Relaxed structures from a DFT study of these cases:
- B in place of one Ir atom in the top plane of the Ir(111) surface
- B in place of one Ir atom 2.2 Å below the Ir(111) surface
- B in place of one Ir atom 4.4 Å below the Ir(111) surface

They can include metastable forms, forms that only their symmetry keeps from distorting, and reference structures, such as a clean host or a free molecule. Many lattices were held, and may come from another functional. Learned potentials proposed many of the starting structures, and made any amorphous part.

A slab (1 B and 53 Ir atoms), relaxed in rev-vdW-DF2 with the first 18 atoms held:
54
Lattice="8.1915 0 0 -4.0958 7.0941 0 0 0 24.6" pbc="T T F"
Ir 1.365 0.788 5.5
Ir 4.096 0.788 5.5
Ir 6.826 0.788 5.5
Ir 0 3.153 5.5
Ir 2.731 3.153 5.5
Ir 5.461 3.153 5.5
Ir -1.365 5.518 5.5
Ir 1.365 5.518 5.5
Ir 4.096 5.518 5.5
Ir 0 0 7.73
Ir 2.731 0 7.73
Ir 5.461 0 7.73
Ir -1.365 2.365 7.73
Ir 1.365 2.365 7.73
Ir 4.096 2.365 7.73
Ir -2.73 4.729 7.73
Ir 0 4.729 7.73
Ir 2.73 4.729 7.73
Ir 0.004 1.573 9.936
Ir 2.73 1.577 9.943
Ir 5.458 1.573 9.937
Ir -1.36 3.938 9.949
Ir 1.371 3.94 9.936
Ir 4.095 3.942 9.935
Ir -2.732 6.306 9.935
Ir 0.001 6.31 9.936
Ir 2.73 6.306 9.936
Ir 1.365 0.783 12.177
Ir 4.099 0.786 12.168
Ir 6.823 0.793 12.171
Ir 0.004 3.151 12.172
Ir 2.735 3.155 12.176
Ir 5.467 3.152 12.163
Ir -1.361 5.513 12.162
Ir 1.36 5.519 12.171
Ir 4.098 5.516 12.165
Ir 2.697 0.031 14.421
Ir 5.463 0 14.375
Ir 8.18 0.007 14.4
Ir -1.362 2.376 14.376
Ir 1.36 2.369 14.389
Ir 4.054 2.379 14.421
Ir -2.726 4.727 14.358
Ir -0.008 4.724 14.376
Ir 2.718 4.736 14.399
B 3.588 1.082 16.071
Ir 0.048 1.578 16.554
Ir 5.55 1.62 16.603
Ir 1.387 3.901 16.554
Ir -1.404 3.964 16.558
Ir 4.093 4.008 16.569
Ir 0.005 6.209 16.603
Ir -2.791 6.272 16.569
Ir 2.713 6.315 16.603

A slab (1 B and 53 Ir atoms), relaxed in rev-vdW-DF2 with the first 18 atoms held:
54
Lattice="8.1915 0 0 -4.0958 7.0941 0 0 0 24.6" pbc="T T F"
Ir 1.365 0.788 5.5
Ir 4.096 0.788 5.5
Ir 6.826 0.788 5.5
Ir 0 3.153 5.5
Ir 2.731 3.153 5.5
Ir 5.461 3.153 5.5
Ir -1.365 5.518 5.5
Ir 1.365 5.518 5.5
Ir 4.096 5.518 5.5
Ir 0 0 7.73
Ir 2.731 0 7.73
Ir 5.461 0 7.73
Ir -1.365 2.365 7.73
Ir 1.365 2.365 7.73
Ir 4.096 2.365 7.73
Ir -2.73 4.729 7.73
Ir 0 4.729 7.73
Ir 2.73 4.729 7.73
Ir -0.007 1.577 9.944
Ir 2.737 1.577 9.944
Ir 5.461 1.572 9.935
Ir -1.366 3.941 9.937
Ir 1.365 3.948 9.937
Ir 4.097 3.941 9.937
Ir -2.73 6.309 9.933
Ir -0.003 6.308 9.931
Ir 2.734 6.308 9.931
Ir 1.366 0.789 12.18
Ir 4.118 0.775 12.183
Ir 6.805 0.775 12.183
Ir 0.005 3.146 12.17
Ir 2.726 3.146 12.17
Ir 5.461 3.134 12.171
Ir -1.356 5.532 12.16
Ir 1.366 5.54 12.16
Ir 4.087 5.532 12.16
Ir -0.04 4.733 14.329
Ir 2.772 4.733 14.329
Ir 2.748 0.014 14.37
Ir 8.175 0.014 14.371
Ir 4.134 2.289 14.376
Ir 6.789 2.289 14.376
Ir 1.366 2.361 14.37
Ir 5.462 4.718 14.396
B 1.366 5.885 15.353
Ir 5.461 1.53 16.502
Ir -0.026 1.627 16.534
Ir 2.757 1.626 16.534
Ir -2.73 6.258 16.537
Ir 1.366 3.893 16.59
Ir -1.352 3.96 16.553
Ir 4.083 3.96 16.553
Ir -0.091 6.411 16.673
Ir 2.822 6.412 16.673

A slab (1 B and 53 Ir atoms), relaxed in rev-vdW-DF2 with the first 18 atoms held:
54
Lattice="8.1915 0 0 -4.0958 7.0941 0 0 0 24.6" pbc="T T F"
Ir 1.365 0.788 5.5
Ir 4.096 0.788 5.5
Ir 6.826 0.788 5.5
Ir 0 3.153 5.5
Ir 2.731 3.153 5.5
Ir 5.461 3.153 5.5
Ir -1.365 5.518 5.5
Ir 1.365 5.518 5.5
Ir 4.096 5.518 5.5
Ir 0 0 7.73
Ir 2.731 0 7.73
Ir 5.461 0 7.73
Ir -1.365 2.365 7.73
Ir 1.365 2.365 7.73
Ir 4.096 2.365 7.73
Ir -2.73 4.729 7.73
Ir 0 4.729 7.73
Ir 2.73 4.729 7.73
Ir -0.007 1.572 9.932
Ir 2.723 1.576 9.924
Ir 5.456 1.572 9.937
Ir -1.363 3.947 9.946
Ir 1.361 3.935 9.924
Ir 4.097 3.942 9.937
Ir -2.724 6.304 9.946
Ir 0 6.306 9.929
Ir 2.724 6.303 9.937
Ir 1.354 0.796 12.17
Ir 6.845 0.799 12.178
Ir 4.124 0.866 12.159
Ir 0.002 3.139 12.17
Ir 2.726 3.15 12.169
Ir 5.478 3.16 12.187
Ir -1.371 5.514 12.171
Ir 1.446 5.503 12.159
Ir 4.11 5.528 12.187
B 0.332 6.498 13.579
Ir 6.781 2.294 14.392
Ir 1.355 2.359 14.366
Ir 4.103 2.368 14.415
Ir 2.737 4.734 14.415
Ir 5.447 4.721 14.416
Ir 4.013 7.09 14.392
Ir 2.686 0.04 14.463
Ir 0.013 4.671 14.463
Ir 5.447 1.499 16.499
Ir -0.03 1.559 16.548
Ir 2.657 6.332 16.5
Ir 2.735 1.588 16.587
Ir -1.388 3.914 16.571
Ir 1.377 3.94 16.587
Ir 4.087 3.935 16.592
Ir -2.765 6.299 16.571
Ir 0.021 6.318 16.557

A slab (1 B and 53 Ir atoms), relaxed in rev-vdW-DF2 with the first 18 atoms held:
54
Lattice="8.1915 0 0 -4.0958 7.0941 0 0 0 24.6" pbc="T T F"
Ir 1.365 0.788 5.5
Ir 4.096 0.788 5.5
Ir 6.826 0.788 5.5
Ir 0 3.153 5.5
Ir 2.731 3.153 5.5
Ir 5.461 3.153 5.5
Ir -1.365 5.518 5.5
Ir 1.365 5.518 5.5
Ir 4.096 5.518 5.5
Ir 0 0 7.73
Ir 2.731 0 7.73
Ir 5.461 0 7.73
Ir -1.365 2.365 7.73
Ir 1.365 2.365 7.73
Ir 4.096 2.365 7.73
Ir -2.73 4.729 7.73
Ir 0 4.729 7.73
Ir 2.73 4.729 7.73
Ir -0.008 1.568 9.939
Ir 5.464 1.575 9.947
Ir -1.428 3.948 9.943
Ir 1.373 3.937 9.934
Ir -2.755 6.32 9.943
Ir 2.734 6.316 9.94
Ir -0.037 6.356 9.943
Ir 2.712 1.583 9.953
Ir 4.081 3.953 9.953
B -0.459 4.994 11.481
Ir 1.413 0.722 12.177
Ir 4.087 0.803 12.187
Ir 6.84 0.78 12.174
Ir -0.008 3.109 12.212
Ir 2.743 3.146 12.178
Ir 5.443 3.152 12.187
Ir 1.399 5.546 12.212
Ir 4.177 5.509 12.177
Ir 5.453 0 14.394
Ir -1.369 2.371 14.394
Ir 1.376 2.358 14.376
Ir 4.095 2.365 14.396
Ir -2.697 4.742 14.379
Ir -0.031 4.747 14.393
Ir 2.742 4.722 14.376
Ir -4.074 7.081 14.37
Ir -1.36 7.058 14.379
Ir 0.006 1.566 16.559
Ir 2.729 1.584 16.567
Ir 5.465 1.573 16.573
Ir -1.358 3.944 16.583
Ir 1.383 3.93 16.554
Ir 4.089 3.937 16.567
Ir -2.72 6.299 16.582
Ir 0.001 6.297 16.583
Ir 2.741 6.305 16.559

A slab (1 B and 53 Ir atoms), relaxed in rev-vdW-DF2 with the first 18 atoms held:
54
Lattice="8.1915 0 0 -4.0958 7.0941 0 0 0 24.6" pbc="T T F"
Ir 1.365 0.788 5.5
Ir 4.096 0.788 5.5
Ir 6.826 0.788 5.5
Ir 0 3.153 5.5
Ir 2.731 3.153 5.5
Ir 5.461 3.153 5.5
Ir -1.365 5.518 5.5
Ir 1.365 5.518 5.5
Ir 4.096 5.518 5.5
Ir 0 0 7.73
Ir 2.731 0 7.73
Ir 5.461 0 7.73
Ir -1.365 2.365 7.73
Ir 1.365 2.365 7.73
Ir 4.096 2.365 7.73
Ir -2.73 4.729 7.73
Ir 0 4.729 7.73
Ir 2.73 4.729 7.73
Ir -0.008 1.572 9.926
Ir 2.725 1.564 9.931
Ir 5.463 1.573 9.937
Ir 1.352 3.942 9.931
Ir 4.11 3.949 9.944
Ir -0.02 6.294 9.932
Ir 2.728 6.309 9.937
Ir -1.367 3.957 9.952
Ir -2.718 6.297 9.952
Ir 4.083 0.828 12.127
Ir 1.394 5.485 12.127
Ir 1.344 0.79 12.151
Ir 6.835 0.793 12.159
Ir -0.009 3.133 12.151
Ir 2.741 3.158 12.165
Ir 5.493 3.211 12.161
Ir 4.162 5.516 12.161
B -0.478 6.029 12.842
Ir 5.47 0.005 14.388
Ir 1.376 2.371 14.386
Ir 4.097 2.372 14.38
Ir 6.816 2.363 14.362
Ir -0.029 4.682 14.386
Ir 2.737 4.728 14.38
Ir 5.459 4.728 14.378
Ir -1.421 7.093 14.386
Ir 4.089 7.086 14.362
Ir 0.005 1.579 16.556
Ir 2.741 1.593 16.587
Ir 5.46 1.574 16.554
Ir -1.362 3.942 16.573
Ir 1.385 3.942 16.587
Ir 4.094 3.94 16.555
Ir -2.726 6.308 16.573
Ir 0.001 6.305 16.579
Ir 2.729 6.306 16.554
